Relaxed structures: P-31c Ti6O(10-10) on Fm-3m TaN(100)

2 cells of Ti6O(10-10) on 10 of TaN(100), with [1-210] along [01-2]; the film is strained by +4.0% and −3.7% in the plane and +0.4% along its normal. The learned potential PET-MAD placed the film on the substrate, for up to three pairs of terminations. DFT then relaxed up to 6 Å on each side of the interface, with the rest of the substrate held and the rest of the film rigid, and the same atoms of each slab alone.

The interface (60 N, 12 O, 60 Ta and 72 Ti atoms), relaxed in r2SCAN+rVV10:
204
Lattice="3.1032 9.3095 0 -9.3095 3.1032 0 0 0 38.4" pbc="T T F"
N -6.484 3.003 6.759
N -3.381 3.003 6.759
N -0.277 3.003 6.759
N -6.484 6.106 6.759
N -3.381 6.106 6.759
N -0.277 6.106 6.759
N -6.484 9.209 6.759
N -3.381 9.209 6.759
N -0.277 9.209 6.759
N 2.826 9.209 6.759
Ta -1.831 1.448 7.12
Ta -8.037 4.551 7.12
Ta -4.934 4.551 7.12
Ta -1.831 4.551 7.12
Ta 1.272 4.551 7.12
Ta -4.934 7.654 7.12
Ta -1.831 7.654 7.12
Ta 1.272 7.654 7.12
Ta -4.934 10.757 7.12
Ta -1.831 10.757 7.12
Ta -6.444 3.025 9.045
Ta -3.341 3.025 9.045
Ta -0.238 3.025 9.045
Ta -6.444 6.128 9.045
Ta -3.341 6.128 9.045
Ta -0.238 6.128 9.045
Ta -6.444 9.231 9.045
Ta -3.341 9.231 9.045
Ta -0.238 9.231 9.045
Ta 2.865 9.231 9.045
N -1.789 1.476 9.296
N -7.995 4.58 9.296
N -4.892 4.58 9.296
N -1.789 4.58 9.296
N 1.314 4.58 9.296
N -4.892 7.683 9.296
N -1.789 7.683 9.296
N 1.314 7.683 9.296
N -4.892 10.786 9.296
N -1.789 10.786 9.296
N -6.507 3.011 11.3
N -3.404 3.011 11.3
N -0.301 3.011 11.3
N -6.507 6.114 11.3
N -3.404 6.114 11.3
N -0.301 6.114 11.3
N -6.507 9.217 11.3
N -3.404 9.217 11.3
N -0.301 9.217 11.3
N 2.802 9.217 11.3
Ta -1.844 1.462 11.511
Ta -8.05 4.565 11.511
Ta -4.947 4.565 11.511
Ta -1.844 4.565 11.511
Ta 1.259 4.565 11.511
Ta -4.947 7.668 11.511
Ta -1.844 7.668 11.511
Ta 1.259 7.668 11.511
Ta -4.947 10.771 11.511
Ta -1.844 10.771 11.511
Ta -3.36 2.842 13.542
Ta -6.469 3.197 13.543
Ta -0.265 3.201 13.54
Ta -6.484 5.955 13.544
Ta -0.264 5.97 13.539
Ta -3.362 6.317 13.523
Ta -3.375 9.07 13.548
Ta 2.845 9.066 13.535
Ta -6.466 9.418 13.526
Ta -0.269 9.404 13.534
N -4.724 4.589 13.635
N -2.011 4.585 13.634
N -5.116 7.675 13.638
N -1.629 1.47 13.672
N -8.217 4.579 13.668
N 1.475 4.591 13.656
N -1.635 7.695 13.694
N 1.105 7.69 13.683
N -4.736 10.796 13.692
N -2.004 10.788 13.669
N -3.213 3.028 15.727
N -0.411 3.002 15.724
N -3.486 6.099 15.727
N -6.588 9.21 15.7
N -3.232 9.267 15.748
Ta -1.813 1.329 15.827
N -6.616 3.043 15.782
Ta -4.925 4.436 15.768
Ta 1.28 4.449 15.799
Ta -8.021 4.72 15.819
Ta -1.787 4.707 15.758
N -6.331 6.134 15.755
N -0.132 6.162 15.763
Ta -4.887 7.796 15.767
Ta 1.308 7.819 15.833
N -0.399 9.233 15.78
N 2.983 9.246 15.786
Ta -1.827 10.938 15.822
Ta -1.835 7.574 15.854
Ta -4.925 10.684 15.858
Ta -3.394 3.008 17.914
Ta -0.209 3.1 17.905
N -8.038 4.51 17.93
N -4.923 4.621 17.884
N -1.868 4.566 17.859
N 1.339 4.648 17.916
N -4.974 7.65 17.879
Ta -3.387 9.198 17.945
Ta -6.417 9.304 17.887
N -1.807 10.714 17.934
N -1.767 1.545 17.966
Ta -6.533 6.096 18.03
Ta -0.304 6.071 17.985
Ta -3.367 6.212 17.951
N 1.254 7.618 17.973
N -1.765 7.733 17.999
Ta -0.18 9.273 18.029
N -4.882 10.847 18.023
Ta -6.407 3.001 18.074
Ta 2.783 9.207 18.07
Ti -4.734 4.595 19.936
Ti -1.991 4.573 19.878
Ti 1.486 4.68 19.939
Ti -4.986 7.843 19.901
Ti -1.737 1.824 20.018
Ti -8.111 4.525 19.962
Ti 1.207 7.517 20.016
Ti -1.722 10.734 19.967
Ti -1.749 7.656 20.058
Ti -5.045 10.58 20.075
Ti -6.192 2.887 21.363
O -1.49 3.492 21.413
Ti -6.544 5.991 21.4
O -0.204 7.463 21.477
Ti 2.679 9.384 21.513
Ti -0.26 5.437 21.712
Ti -3.654 6.401 21.698
Ti -0.228 9.487 21.748
Ti -3.194 9.401 22.215
Ti -3.151 2.816 22.339
Ti 0.016 2.792 22.437
Ti -6.179 8.508 22.42
Ti 1.354 7.558 22.87
O -5.423 6.642 22.961
Ti -1.568 7.28 23.003
O -3.825 11.214 22.979
Ti -7.665 3.886 23.139
Ti -4.899 4.667 23.157
Ti -5.421 10.75 24.106
Ti -5.405 2.253 24.207
Ti -0.889 0.774 24.301
Ti -2.332 4.826 24.318
Ti -6.976 6.326 24.294
Ti -4 7.176 24.328
Ti 0.662 5.479 24.36
Ti -0.762 9.325 24.431
Ti -3.073 2.388 25.786
Ti -0.1 3.147 25.789
Ti -7.697 3.94 25.814
Ti -4.788 4.697 25.82
O -0.812 5.093 25.802
Ti -1.521 7.043 25.786
Ti 1.452 7.801 25.789
Ti -6.145 8.595 25.814
Ti -3.237 9.352 25.82
O 0.74 9.748 25.802
Ti -0.894 0.865 27.23
Ti -2.283 4.672 27.235
Ti 0.658 5.519 27.23
Ti -0.732 9.327 27.235
Ti -5.482 2.391 27.279
O -6.244 4.32 27.284
Ti -7.004 6.249 27.275
Ti -3.93 7.046 27.279
O -4.692 8.975 27.284
Ti -5.453 10.903 27.275
Ti -7.705 3.834 28.702
Ti -4.787 4.807 28.705
Ti -6.154 8.488 28.702
Ti -3.236 9.462 28.705
Ti -3.05 2.372 28.801
Ti -0.132 3.163 28.805
Ti -1.498 7.027 28.801
Ti 1.42 7.818 28.805
Ti -0.814 0.811 30.137
Ti -2.371 4.721 30.142
Ti 0.737 5.466 30.137
Ti -0.819 9.376 30.142
Ti -5.487 2.532 30.349
O -1.591 2.766 30.303
Ti -7.002 6.108 30.348
Ti -3.935 7.187 30.349
O -0.04 7.421 30.303
Ti -5.451 10.762 30.348
Ti -3.008 2.089 31.6
Ti -0.171 3.441 31.598
Ti -7.837 3.738 31.643
Ti -4.652 4.903 31.649
Ti -1.456 6.743 31.6
Ti 1.381 8.096 31.598
Ti -6.285 8.393 31.643
Ti -3.101 9.557 31.649
O -5.47 6.645 31.659
O -3.918 11.3 31.659

The strained slab of P-31c Ti6O(10-10) alone (12 O and 72 Ti atoms), relaxed in r2SCAN+rVV10:
84
Lattice="3.1032 9.3095 0 -9.3095 3.1032 0 0 0 25.6" pbc="T T F"
Ti -3.097 2.179 7.012
Ti -0.088 3.415 7.011
Ti -7.773 3.762 6.96
Ti -4.721 4.933 6.961
Ti -1.545 6.834 7.011
Ti 1.463 8.071 7.011
Ti -6.22 8.417 6.96
Ti -3.17 9.589 6.961
O -1.593 2.797 8.273
O -0.041 7.452 8.273
Ti -0.862 0.838 8.395
Ti -5.619 2.459 8.377
Ti -2.322 4.756 8.395
Ti 0.69 5.493 8.394
Ti -6.877 6.238 8.377
Ti -4.067 7.113 8.377
Ti -0.771 9.411 8.396
Ti -5.325 10.893 8.377
Ti -3.054 2.404 9.794
Ti -0.131 3.191 9.794
Ti -7.758 3.93 9.824
Ti -4.737 4.767 9.824
Ti -1.503 7.058 9.795
Ti 1.421 7.845 9.794
Ti -6.207 8.584 9.824
Ti -3.185 9.422 9.825
O -5.471 6.675 9.897
O -3.92 11.33 9.898
Ti -5.511 2.435 11.265
Ti -6.984 6.263 11.264
Ti -3.96 7.089 11.265
Ti -5.433 10.918 11.264
Ti -0.884 0.881 11.368
Ti -2.303 4.713 11.371
Ti 0.668 5.536 11.368
Ti -0.752 9.368 11.371
Ti -3.078 2.418 12.785
Ti -0.105 3.176 12.788
Ti -7.702 3.97 12.814
Ti -4.794 4.727 12.819
O -0.817 5.123 12.802
Ti -1.527 7.073 12.785
Ti 1.446 7.831 12.788
Ti -6.15 8.625 12.814
Ti -3.242 9.382 12.819
O 0.734 9.777 12.802
Ti -0.899 0.894 14.229
Ti -2.289 4.701 14.234
Ti 0.652 5.549 14.229
Ti -0.737 9.356 14.234
Ti -5.487 2.421 14.278
O -6.249 4.35 14.283
Ti -7.01 6.278 14.275
Ti -3.935 7.075 14.278
O -4.697 9.004 14.283
Ti -5.458 10.933 14.275
Ti -7.71 3.863 15.701
Ti -4.793 4.837 15.704
Ti -6.159 8.518 15.701
Ti -3.241 9.492 15.704
Ti -3.055 2.401 15.801
Ti -0.137 3.193 15.804
Ti -1.504 7.056 15.801
Ti 1.415 7.848 15.804
Ti -0.82 0.841 17.136
Ti -2.376 4.75 17.141
Ti 0.732 5.495 17.136
Ti -0.825 9.405 17.141
Ti -5.492 2.562 17.348
O -1.597 2.795 17.303
Ti -7.008 6.137 17.347
Ti -3.94 7.216 17.348
O -0.045 7.45 17.303
Ti -5.456 10.792 17.347
Ti -3.014 2.118 18.599
Ti -0.176 3.471 18.597
Ti -7.842 3.768 18.642
Ti -4.658 4.932 18.649
Ti -1.462 6.773 18.599
Ti 1.375 8.125 18.597
Ti -6.291 8.423 18.642
Ti -3.106 9.587 18.649
O -5.475 6.675 18.659
O -3.923 11.33 18.659

The interface (60 N, 12 O, 60 Ta and 72 Ti atoms), relaxed in r2SCAN+rVV10:
204
Lattice="3.1032 9.3095 0 -9.3095 3.1032 0 0 0 40.32" pbc="T T F"
N -6.484 3.003 7.317
N -3.381 3.003 7.317
N -0.277 3.003 7.317
N -6.484 6.106 7.317
N -3.381 6.106 7.317
N -0.277 6.106 7.317
N -6.484 9.209 7.317
N -3.381 9.209 7.317
N -0.277 9.209 7.317
N 2.826 9.209 7.317
Ta -1.831 1.448 7.678
Ta -8.037 4.551 7.678
Ta -4.934 4.551 7.678
Ta -1.831 4.551 7.678
Ta 1.272 4.551 7.678
Ta -4.934 7.654 7.678
Ta -1.831 7.654 7.678
Ta 1.272 7.654 7.678
Ta -4.934 10.757 7.678
Ta -1.831 10.757 7.678
Ta -6.444 3.025 9.604
Ta -3.341 3.025 9.604
Ta -0.238 3.025 9.604
Ta -6.444 6.128 9.604
Ta -3.341 6.128 9.604
Ta -0.238 6.128 9.604
Ta -6.444 9.231 9.604
Ta -3.341 9.231 9.604
Ta -0.238 9.231 9.604
Ta 2.865 9.231 9.604
N -1.789 1.476 9.855
N -7.995 4.58 9.855
N -4.892 4.58 9.855
N -1.789 4.58 9.855
N 1.314 4.58 9.855
N -4.892 7.683 9.855
N -1.789 7.683 9.855
N 1.314 7.683 9.855
N -4.892 10.786 9.855
N -1.789 10.786 9.855
N -6.507 3.011 11.858
N -3.404 3.011 11.858
N -0.301 3.011 11.858
N -6.507 6.114 11.858
N -3.404 6.114 11.858
N -0.301 6.114 11.858
N -6.507 9.217 11.858
N -3.404 9.217 11.858
N -0.301 9.217 11.858
N 2.802 9.217 11.858
Ta -1.844 1.462 12.069
Ta -8.05 4.565 12.069
Ta -4.947 4.565 12.069
Ta -1.844 4.565 12.069
Ta 1.259 4.565 12.069
Ta -4.947 7.668 12.069
Ta -1.844 7.668 12.069
Ta 1.259 7.668 12.069
Ta -4.947 10.771 12.069
Ta -1.844 10.771 12.069
Ta -3.468 3.039 14.081
Ta -6.295 3.076 14.058
Ta -0.169 3.171 14.061
Ta -0.246 6.022 14.082
Ta -6.589 6.069 14.075
Ta -3.339 6.361 14.063
Ta -3.382 9.112 14.088
Ta 2.748 9.149 14.081
Ta -0.088 9.328 14.07
Ta -6.451 9.419 14.06
N -8.095 4.465 14.205
N -1.913 4.598 14.243
N -5.099 7.695 14.232
N -1.615 7.757 14.208
N -1.717 1.632 14.271
N -4.84 4.749 14.277
N -1.818 10.67 14.271
N -4.799 10.861 14.286
N 1.43 4.686 14.352
N 1.192 7.634 14.404
N -3.288 6.231 16.233
N -3.424 2.998 16.332
N -0.197 3.018 16.274
N -6.343 3.108 16.266
Ta -7.996 4.488 16.341
N -6.517 6.056 16.298
N -3.475 9.197 16.307
N -0.253 6.174 16.394
Ta -5.012 7.635 16.39
Ta -1.806 7.776 16.355
N 2.82 9.239 16.355
N -6.424 9.336 16.386
N -0.246 9.296 16.382
Ta -1.821 1.532 16.453
Ta -1.834 4.567 16.459
Ta -4.809 4.684 16.463
Ta -1.901 10.739 16.468
Ta -4.853 10.873 16.512
Ta 1.363 4.617 16.552
Ta 1.272 7.717 16.669
N -8.059 4.54 18.43
Ta -3.444 6.147 18.411
N -1.79 7.758 18.41
N -4.719 1.644 18.501
Ta -6.484 3.004 18.48
Ta -0.171 3.093 18.454
Ta -6.512 6.204 18.535
N -4.88 7.809 18.469
N -1.816 1.608 18.624
Ta -3.193 3.34 18.577
N -5.033 4.617 18.637
Ta -0.501 5.854 18.561
Ta -6.594 9.17 18.638
Ta 2.653 9.171 18.632
Ta -3.311 9.405 18.563
N -5.037 10.782 18.667
N 1.099 7.474 18.833
Ta -0.101 9.289 18.756
N 1.227 4.621 18.908
N -1.417 4.001 19.761
Ti -8.202 4.393 20.417
Ti -1.792 7.537 20.355
Ti -4.713 7.652 20.43
Ti -4.897 1.882 20.47
Ti -1.571 2.128 20.669
Ti -4.889 10.995 20.719
Ti -5.309 4.675 20.78
Ti 0.965 7.267 20.852
Ti -2.375 5.065 21.044
Ti -7.048 6.838 21.313
O -0.676 6.157 21.535
Ti -3.198 9.203 21.71
Ti -0.418 9.557 21.719
Ti 2.194 9.255 22.428
Ti -6.171 9.164 22.527
O -2.139 1.528 22.665
Ti -3.359 3.152 22.672
Ti 0.283 4.955 22.761
O -6.076 5.659 22.759
Ti -4.261 6.615 22.812
Ti -7.769 4.591 22.926
O -4.43 10.257 22.855
Ti -5.893 2.168 22.973
Ti -1.481 7.349 22.99
Ti -0.875 2.607 24.082
Ti -5.212 4.472 24.238
Ti -6.972 6.884 24.234
Ti -5.407 11.407 24.186
Ti 1.176 7.384 24.302
Ti -0.577 9.935 24.321
Ti -2.382 5.122 24.372
Ti -3.451 9.028 24.367
Ti -1.169 0.456 25.747
Ti 0.382 5.111 25.747
Ti -5.849 2.027 25.776
Ti -3.093 2.847 25.75
O -1.355 3.976 25.764
Ti -7.721 4.377 25.781
Ti -4.297 6.681 25.776
Ti -1.541 7.501 25.75
O 0.196 8.631 25.764
Ti -6.169 9.032 25.781
Ti -0.417 2.798 27.218
O -6.786 3.201 27.236
Ti -5.045 4.332 27.241
Ti -2.292 5.156 27.216
Ti -6.976 6.729 27.243
Ti 1.134 7.453 27.218
O -5.234 7.856 27.236
Ti -3.493 8.987 27.241
Ti -0.74 9.811 27.216
Ti -5.424 11.384 27.243
Ti -7.716 4.407 28.639
Ti -6.165 9.061 28.639
Ti -1.199 0.469 28.749
Ti 0.352 5.124 28.749
Ti -4.349 6.614 28.695
Ti -2.798 11.269 28.695
Ti -3.083 2.855 28.765
Ti -1.531 7.51 28.765
Ti -2.361 5.218 30.14
Ti -0.81 9.873 30.14
O -2.158 1.664 30.208
Ti -0.379 2.742 30.186
O -0.606 6.319 30.208
Ti -6.955 6.669 30.181
Ti 1.172 7.397 30.186
Ti -5.403 11.324 30.181
Ti -5.076 4.217 30.333
Ti -3.524 8.872 30.333
Ti -7.708 4.287 31.527
Ti -6.156 8.942 31.527
Ti -1.263 0.448 31.624
Ti -2.838 2.989 31.61
Ti 0.289 5.103 31.624
Ti -4.342 6.486 31.62
Ti -1.287 7.644 31.61
Ti -2.791 11.14 31.62
O -6.075 5.457 31.706
O -4.523 10.112 31.706
Ti -7.034 6.744 32.924
Ti -5.483 11.399 32.924
Ti -0.196 2.516 33.012
Ti 1.355 7.171 33.012

The strained slab of P-31c Ti6O(10-10) alone (12 O and 72 Ti atoms), relaxed in r2SCAN+rVV10:
84
Lattice="3.1032 9.3095 0 -9.3095 3.1032 0 0 0 26.88" pbc="T T F"
Ti -4.073 6.43 6.905
Ti -2.522 11.085 6.904
Ti -3.169 2.904 7.045
Ti -1.616 7.558 7.044
O -2.206 1.605 8.267
Ti -0.403 2.523 8.271
Ti -5.13 4.364 8.313
O -0.655 6.259 8.267
Ti 1.147 7.178 8.271
Ti -3.579 9.019 8.313
Ti -2.297 5.079 8.36
Ti -6.783 6.92 8.366
Ti -0.745 9.734 8.359
Ti -5.232 11.574 8.366
Ti 0.356 4.962 9.607
Ti 1.907 9.617 9.606
Ti -5.793 1.998 9.687
O -6.037 5.564 9.736
Ti -4.241 6.652 9.688
O -4.485 10.218 9.736
Ti -3.027 2.84 9.782
Ti -7.778 4.447 9.824
Ti -1.475 7.495 9.782
Ti -6.227 9.102 9.824
Ti -5.06 4.358 11.169
Ti -6.931 6.769 11.184
Ti -3.508 9.012 11.169
Ti -5.38 11.424 11.184
Ti -0.458 2.797 11.252
Ti -2.305 5.228 11.309
Ti 1.093 7.452 11.252
Ti -0.754 9.883 11.309
Ti -1.162 0.499 12.691
Ti -5.842 2.07 12.719
Ti -3.086 2.89 12.694
O -1.348 4.019 12.707
Ti -7.714 4.42 12.725
Ti 0.389 5.154 12.691
Ti -4.29 6.724 12.719
Ti -1.534 7.544 12.694
O 0.203 8.674 12.707
Ti -6.162 9.075 12.725
Ti -0.41 2.841 14.162
O -6.779 3.244 14.18
Ti -5.038 4.375 14.184
Ti -2.284 5.199 14.16
Ti -6.969 6.772 14.186
Ti 1.142 7.496 14.162
O -5.227 7.899 14.18
Ti -3.486 9.03 14.184
Ti -0.733 9.854 14.16
Ti -5.417 11.427 14.186
Ti -5.894 2.003 15.638
Ti -7.709 4.45 15.582
Ti -4.342 6.657 15.638
Ti -6.157 9.104 15.582
Ti -1.192 0.512 15.693
Ti -3.075 2.898 15.709
Ti 0.36 5.167 15.693
Ti -1.524 7.553 15.709
Ti -0.372 2.785 17.13
Ti -2.354 5.261 17.084
Ti -6.947 6.712 17.124
Ti 1.18 7.44 17.13
Ti -0.802 9.916 17.084
Ti -5.396 11.367 17.124
O -2.15 1.707 17.152
O -0.599 6.362 17.152
Ti -5.069 4.26 17.276
Ti -3.517 8.915 17.276
Ti -7.701 4.33 18.471
Ti -6.149 8.985 18.471
Ti -1.255 0.491 18.568
Ti -2.831 3.032 18.554
Ti 0.296 5.146 18.568
O -6.068 5.5 18.65
Ti -4.335 6.529 18.564
Ti -1.28 7.687 18.554
O -4.516 10.155 18.65
Ti -2.783 11.183 18.564
Ti -7.027 6.787 19.868
Ti -5.475 11.441 19.868
Ti -0.189 2.559 19.956
Ti 1.362 7.214 19.956

The interface (60 N, 12 O, 60 Ta and 72 Ti atoms), relaxed in r2SCAN+rVV10:
204
Lattice="3.1032 9.3095 0 -9.3095 3.1032 0 0 0 38.4" pbc="T T F"
N -6.484 3.003 6.633
N -3.381 3.003 6.633
N -0.277 3.003 6.633
N -6.484 6.106 6.633
N -3.381 6.106 6.633
N -0.277 6.106 6.633
N -6.484 9.209 6.633
N -3.381 9.209 6.633
N -0.277 9.209 6.633
N 2.826 9.209 6.633
Ta -1.831 1.448 6.994
Ta -8.037 4.551 6.994
Ta -4.934 4.551 6.994
Ta -1.831 4.551 6.994
Ta 1.272 4.551 6.994
Ta -4.934 7.654 6.994
Ta -1.831 7.654 6.994
Ta 1.272 7.654 6.994
Ta -4.934 10.757 6.994
Ta -1.831 10.757 6.994
Ta -6.444 3.025 8.92
Ta -3.341 3.025 8.92
Ta -0.238 3.025 8.92
Ta -6.444 6.128 8.92
Ta -3.341 6.128 8.92
Ta -0.238 6.128 8.92
Ta -6.444 9.231 8.92
Ta -3.341 9.231 8.92
Ta -0.238 9.231 8.92
Ta 2.865 9.231 8.92
N -1.789 1.476 9.171
N -7.995 4.58 9.171
N -4.892 4.58 9.171
N -1.789 4.58 9.171
N 1.314 4.58 9.171
N -4.892 7.683 9.171
N -1.789 7.683 9.171
N 1.314 7.683 9.171
N -4.892 10.786 9.171
N -1.789 10.786 9.171
N -6.507 3.011 11.174
N -3.404 3.011 11.174
N -0.301 3.011 11.174
N -6.507 6.114 11.174
N -3.404 6.114 11.174
N -0.301 6.114 11.174
N -6.507 9.217 11.174
N -3.404 9.217 11.174
N -0.301 9.217 11.174
N 2.802 9.217 11.174
Ta -1.844 1.462 11.386
Ta -8.05 4.565 11.386
Ta -4.947 4.565 11.386
Ta -1.844 4.565 11.386
Ta 1.259 4.565 11.386
Ta -4.947 7.668 11.386
Ta -1.844 7.668 11.386
Ta 1.259 7.668 11.386
Ta -4.947 10.771 11.386
Ta -1.844 10.771 11.386
Ta -3.362 2.861 13.374
Ta -0.282 3.14 13.421
Ta -6.452 3.179 13.403
N 1.481 4.559 13.449
Ta -6.423 5.944 13.383
Ta -0.296 5.922 13.395
Ta -3.342 6.21 13.384
Ta 2.837 9.044 13.388
Ta -3.328 9.099 13.37
Ta -0.301 9.306 13.379
Ta -6.422 9.399 13.403
N -1.688 1.421 13.583
N -1.978 4.524 13.64
N -8.174 4.562 13.588
N -4.744 4.552 13.606
N -1.688 7.632 13.626
N 1.129 7.623 13.598
N -5.019 7.666 13.577
N -4.731 10.796 13.613
N -1.949 10.781 13.618
Ta 1.156 4.502 15.54
N -3.4 2.977 15.561
N -0.268 6.091 15.619
N -6.439 6.163 15.598
N -3.352 6.164 15.646
N -6.587 9.182 15.579
N -3.308 9.166 15.649
N 2.894 9.207 15.631
N -0.28 9.28 15.636
N -0.29 2.947 15.692
N -6.486 2.984 15.706
Ta -1.81 1.451 15.759
Ta -4.907 4.55 15.82
Ta -7.947 4.559 15.785
Ta -1.735 7.65 15.838
Ta -4.914 7.708 15.755
Ta 1.263 7.702 15.796
Ta -4.938 10.685 15.798
Ta -1.884 10.775 15.812
Ta -1.86 4.548 15.884
N 1.338 4.565 17.61
Ta -3.27 2.854 17.741
Ta -6.536 6.075 17.789
Ta -6.304 9.245 17.806
N -1.83 1.256 17.87
N -8.195 4.671 17.87
Ta -3.478 5.921 17.897
Ta -0.26 6.121 17.865
N -4.958 7.557 17.897
N -2.024 7.624 17.899
Ta -0.314 9.012 17.923
Ta 2.814 9.132 17.877
Ta -3.556 9.241 17.912
N -4.716 11.044 17.855
Ta -6.153 3.286 18.03
Ta -0.435 3.285 18.008
N 1.348 7.554 17.988
N -1.854 10.681 17.956
N -5.189 5.043 19.107
N -1.904 3.325 19.455
Ti -4.714 11.287 19.805
Ti -2.186 1.272 19.889
Ti -8.416 4.844 19.865
Ti -5.185 7.058 19.874
Ti -2.231 7.704 19.863
Ti -3.807 3.914 20.029
O -7.058 6.305 20.008
Ti 1.886 7.18 19.954
Ti -1.875 10.63 20.044
Ti -1.199 5.183 20.12
Ti -6.195 4.61 21.1
Ti 1.336 4.435 21.212
O -3.348 2.24 21.34
Ti -4.351 9.17 21.343
Ti 0.061 8.026 21.448
O -5.733 10.664 21.389
O -1.586 6.736 21.482
Ti 2.569 9.306 21.532
Ti -1.356 3.22 21.562
Ti -3.4 5.779 21.802
Ti -4.263 3.347 22.736
Ti -2.551 1.088 22.844
Ti -4.243 11.71 22.796
Ti -0.582 5.654 22.892
Ti -2.409 8.104 22.9
Ti -6.874 9.742 22.853
Ti 0.575 1.935 23.007
Ti -5.368 7.189 22.989
Ti 1.272 4.24 24.335
Ti -6.075 4.807 24.252
Ti -1.516 3.32 24.438
O -7.851 3.75 24.373
Ti 0.101 8.007 24.408
O -6.29 8.44 24.391
Ti 2.755 8.943 24.435
Ti -4.493 9.487 24.421
Ti -1.85 10.431 24.43
Ti -3.358 5.81 24.475
Ti 0.52 1.852 25.843
Ti -6.915 2.597 25.845
Ti 2.072 6.506 25.843
Ti -5.364 7.251 25.845
Ti -2.233 1.027 25.867
Ti -4.164 3.425 25.869
O -2.423 4.551 25.862
Ti -0.682 5.682 25.867
Ti -2.613 8.079 25.869
O -0.871 9.206 25.862
Ti -1.493 3.334 27.299
Ti -3.347 5.771 27.295
Ti 0.058 7.989 27.299
Ti -1.795 10.425 27.295
Ti 1.277 4.199 27.374
Ti -6.115 4.903 27.373
Ti 2.828 8.854 27.374
Ti -4.563 9.558 27.373
Ti 0.515 1.89 28.82
Ti -6.908 2.557 28.819
O -7.074 6.101 28.804
Ti 2.067 6.544 28.82
Ti -5.356 7.211 28.819
O -5.523 10.756 28.804
Ti -2.289 1.019 28.862
Ti -4.101 3.423 28.866
Ti -0.738 5.673 28.862
Ti -2.55 8.078 28.866
Ti -1.418 3.309 30.235
Ti -3.418 5.781 30.229
Ti 0.134 7.964 30.235
Ti -1.866 10.436 30.229
Ti 1.357 4.212 30.281
Ti -6.193 4.882 30.285
Ti 2.908 8.867 30.281
Ti -4.642 9.537 30.285
O -3.196 2.221 30.412
O -1.644 6.875 30.412
Ti -2.372 0.801 31.662
Ti 0.547 2.069 31.719
Ti -6.925 2.374 31.716
Ti -4.019 3.642 31.661
Ti -0.82 5.456 31.662
Ti 2.099 6.724 31.719
Ti -5.374 7.029 31.716
Ti -2.467 8.297 31.661

The strained slab of P-31c Ti6O(10-10) alone (12 O and 72 Ti atoms), relaxed in r2SCAN+rVV10:
84
Lattice="3.1032 9.3095 0 -9.3095 3.1032 0 0 0 25.6" pbc="T T F"
Ti -6.716 2.319 6.897
Ti 0.59 2.307 6.896
Ti -5.172 6.983 6.898
Ti 2.15 6.953 6.896
Ti -2.292 0.926 7.029
Ti -3.832 3.7 7.029
Ti -0.738 5.578 7.029
O -6.942 6.187 6.962
Ti -2.281 8.358 7.029
O -5.39 10.85 6.963
Ti -6.101 4.768 8.222
Ti -7.782 7.613 8.224
Ti -4.549 9.425 8.224
Ti -6.231 12.27 8.223
O -3.062 2.313 8.318
O -1.51 6.967 8.315
Ti -1.289 3.452 8.491
Ti -3.285 5.829 8.487
Ti 0.265 8.105 8.487
Ti -1.732 10.482 8.491
Ti -2.132 1.123 9.802
Ti -3.993 3.502 9.801
Ti -0.581 5.779 9.802
Ti -2.441 8.156 9.801
Ti -6.846 2.61 9.899
Ti -8.588 5.118 9.899
Ti -5.295 7.264 9.899
Ti -7.037 9.773 9.899
O -7.717 3.864 11.328
Ti 1.369 4.333 11.282
Ti -5.943 4.947 11.281
O -6.165 8.519 11.328
Ti 2.921 8.987 11.282
Ti -4.391 9.602 11.281
Ti -1.349 3.415 11.374
Ti -3.224 5.866 11.373
Ti 0.202 8.07 11.374
Ti -1.672 10.521 11.374
Ti -2.099 1.116 12.806
Ti -6.78 2.685 12.783
Ti -4.029 3.513 12.808
O -2.288 4.639 12.801
Ti -8.655 5.043 12.781
Ti -0.547 5.77 12.806
Ti -5.229 7.34 12.783
Ti -2.478 8.168 12.808
O -0.736 9.294 12.801
Ti -7.103 9.698 12.781
Ti -1.358 3.423 14.237
Ti -3.212 5.859 14.234
Ti 0.193 8.077 14.237
Ti -1.66 10.514 14.234
Ti 1.412 4.287 14.312
Ti -5.98 4.991 14.312
Ti 2.963 8.942 14.312
Ti -4.428 9.646 14.312
O -6.939 6.189 15.743
O -5.388 10.844 15.743
Ti -2.155 1.107 15.801
Ti 0.65 1.978 15.759
Ti -6.773 2.645 15.758
Ti -3.966 3.512 15.805
Ti -0.603 5.762 15.801
Ti 2.202 6.633 15.759
Ti -5.221 7.3 15.758
Ti -2.415 8.166 15.805
Ti -1.283 3.398 17.174
Ti -6.058 4.971 17.224
Ti -3.283 5.869 17.168
Ti -7.818 7.404 17.22
Ti 0.269 8.052 17.174
Ti -4.507 9.625 17.224
Ti -1.731 10.524 17.168
Ti -6.266 12.059 17.22
O -3.061 2.309 17.351
O -1.509 6.964 17.351
Ti -2.237 0.89 18.601
Ti -3.884 3.73 18.599
Ti -0.685 5.544 18.601
Ti -2.332 8.385 18.599
Ti 0.682 2.158 18.658
Ti -6.79 2.462 18.655
Ti 2.234 6.812 18.658
Ti -5.239 7.117 18.655
